Relaxed structures from a DFT study of the aqueous cleavage of the Si-N bond of Si(NH2)-NH at a corner of the cage Si4(NH)6, whose other corners bear H (a cluster model of silicon nitride) by HF with H3O⁺; 3 further explicit waters, its parts already together

They can include metastable forms and fragments. Learned potentials proposed many of the starting structures.

The reactants' complex (1 F, 21 H, 7 N, 4 O and 4 Si atoms, charge +1, singlet), relaxed in B3LYP-D4 in a continuum of water:
37
pbc="F F F"
N -0.268 1.126 2.707
Si -0.843 0.643 1.212
N -0.486 1.777 -0.043
Si -1.099 1.392 -1.646
N -0.519 -0.218 -1.977
Si -0.962 -1.474 -0.836
N -2.705 -1.446 -0.794
Si -3.45 0.061 -0.482
N -2.835 1.25 -1.546
N -2.719 0.545 1.179
N -0.412 -0.925 0.713
F 3.345 0.838 1.751
O 2.379 -0.197 -2.111
O 2.393 1.698 -0.25
O 2.314 -1.661 1.645
O 3.004 -2.564 -0.842
H -0.337 0.542 3.538
H -0.077 2.101 2.93
H -0.636 2.761 0.205
H -0.697 2.399 -2.635
H -0.731 -0.487 -2.945
H -0.424 -2.791 -1.197
H -3.167 -2.262 -0.385
H -4.907 0.037 -0.323
H -3.398 2.094 -1.675
H -3.031 -0.118 1.903
H 0.523 -1.232 1.022
H 2.913 1.231 0.862
H -3.1 1.456 1.473
H 1.393 -0.235 -2.129
H 2.65 -1.053 -1.697
H 2.482 0.99 -0.958
H 1.415 1.794 -0.136
H 2.49 -2.178 2.446
H 2.736 -0.785 1.791
H 2.825 -2.307 0.095
H 3.942 -2.805 -0.866

The products' complex (1 F, 21 H, 7 N, 4 O and 4 Si atoms, charge +1, singlet), relaxed in B3LYP-D4 in a continuum of water:
37
pbc="F F F"
N -0.86 0.753 -2.976
Si -0.434 1.456 -1.182
N 1.246 1.198 -1.437
Si 2.69 1.042 -0.476
N 2.429 2.036 0.922
Si 0.984 1.635 1.74
N 0.816 -0.064 1.82
Si 1.806 -1.34 1.18
N 2.908 -0.572 0.095
N 0.777 -2.537 0.463
N -0.234 2.297 0.567
F -1.085 2.869 -1.712
O -1.934 -2.766 1.264
O -1.499 0.406 -0.489
O -2.373 -0.104 2.063
O -2.299 -1.976 -1.349
H -1.866 0.821 -3.165
H -0.394 1.272 -3.728
H 1.438 0.794 -2.356
H 3.865 1.439 -1.273
H 3.254 2.216 1.496
H 0.779 2.331 3.02
H -0.054 -0.399 2.243
H 2.53 -2.081 2.24
H 3.583 -1.173 -0.379
H 0.427 -2.33 -0.475
H -1.176 2.314 0.976
H -0.61 -0.234 -3.102
H -0.954 -2.718 1.123
H -3.223 -2.038 -1.634
H 1.144 -3.491 0.468
H -2.147 0.172 1.144
H -1.807 -0.429 -0.936
H -2.158 -1.896 1.663
H -3.291 0.175 2.199
H -2.277 -2.364 -0.436
H 0.001 3.287 0.42

An intermediate (1 F, 21 H, 7 N, 4 O and 4 Si atoms, charge +1, singlet), relaxed in B3LYP-D4 in a continuum of water:
37
pbc="F F F"
N -0.997 0.052 2.735
Si -0.187 0.751 1.057
N 1.231 1.303 1.931
Si 2.8 0.841 1.365
N 3.035 1.604 -0.191
Si 1.796 1.26 -1.321
N 1.814 -0.574 -1.569
Si 1.51 -1.473 0.024
N 2.742 -0.894 1.075
N -0.034 -0.911 0.478
N 0.277 1.485 -0.58
F -1.569 1.658 1.021
O -0.209 -1.327 -3.411
O -3.146 -1.555 1.638
O -1.778 0.559 -2.208
O -3.896 -0.295 -0.682
H -1.862 -0.476 2.516
H -0.374 -0.587 3.235
H 1.173 1.224 2.948
H 3.883 1.171 2.305
H 3.999 1.67 -0.527
H 1.993 1.884 -2.637
H 2.727 -0.853 -1.955
H 1.587 -2.914 -0.251
H 3.649 -1.359 0.989
H -0.613 -1.621 0.927
H 0.058 2.486 -0.551
H -1.256 0.796 3.389
H 1.099 -0.868 -2.282
H -0.552 -2.212 -3.211
H -0.88 -0.7 -3.043
H -3.964 -1.772 2.11
H -3.438 -1.099 0.809
H -2.041 1.284 -2.794
H -1.039 0.928 -1.637
H -4.411 0.501 -0.479
H -3.131 0.03 -1.22

An intermediate (1 F, 21 H, 7 N, 4 O and 4 Si atoms, charge +1, singlet), relaxed in B3LYP-D4 in a continuum of water:
37
pbc="F F F"
N 1.395 0.746 1.742
Si 0.223 0.965 0.243
N -0.813 1.35 -1.48
Si -2.451 0.602 -1.763
N -3.365 1.121 -0.406
Si -2.633 0.793 1.136
N -2.302 -0.931 1.137
Si -1.344 -1.572 -0.179
N -2.144 -1.082 -1.638
N 0.202 -0.749 -0.116
N -1.085 1.578 1.198
F 1.354 1.943 -0.418
O 3.869 0.045 -1.841
O 3.749 -0.62 0.816
O 1.468 -0.978 -2.683
O -0.324 -1.143 3.287
H 2.297 0.302 1.472
H 0.946 0.141 2.452
H -0.174 1.103 -2.246
H -2.986 1.03 -3.063
H -3.848 2.017 -0.506
H -3.483 1.2 2.265
H -3.141 -1.493 1.316
H -1.158 -3.027 -0.09
H -1.874 -1.559 -2.501
H 0.888 -1.282 0.424
H -0.824 1.87 2.142
H 1.629 1.634 2.199
H -0.881 2.374 -1.511
H 4.595 -0.38 -2.322
H 3.043 -0.352 -2.213
H 3.856 -0.381 -0.139
H 4.59 -0.379 1.233
H 1.51 -1.912 -2.938
H 0.997 -0.971 -1.813
H -1.083 -1.118 2.659
H -0.699 -0.885 4.142

An intermediate (1 F, 21 H, 7 N, 4 O and 4 Si atoms, charge +1, singlet), relaxed in B3LYP-D4 in a continuum of water:
37
pbc="F F F"
N -0.903 0.2 2.21
Si -0.348 1.158 0.642
N -1.906 1.071 -0.105
Si -2.06 0.395 -1.693
N -1.019 -1.031 -1.704
Si 0.692 -0.755 -1.431
N 1.204 0.444 -2.58
Si 0.275 1.892 -2.583
N -1.393 1.559 -2.801
N 0.291 2.411 -0.847
N 0.818 -0.046 0.165
F 0.093 2.383 1.63
O -1.643 -2.341 0.778
O 0.872 -2.872 1.77
O 3.445 1.197 0.236
O 1.421 -0.89 3.591
H -1.34 -0.696 1.945
H -1.584 0.719 2.773
H -2.671 0.795 0.514
H -3.446 0.041 -2.028
H -1.19 -1.635 -2.516
H 1.481 -1.991 -1.516
H 2.211 0.533 -2.735
H 0.824 2.932 -3.464
H -1.735 1.526 -3.763
H -0.268 3.263 -0.723
H 2.558 0.77 0.208
H -0.11 -0.037 2.837
H -2.325 -3.027 0.727
H 1.287 -1.185 4.504
H 1.246 2.672 -0.575
H 1.012 -3.81 1.966
H -0.056 -2.802 1.44
H -1.526 -2.002 -0.145
H 3.537 1.612 -0.635
H 1.264 -1.69 3.033
H 0.991 -0.763 0.875
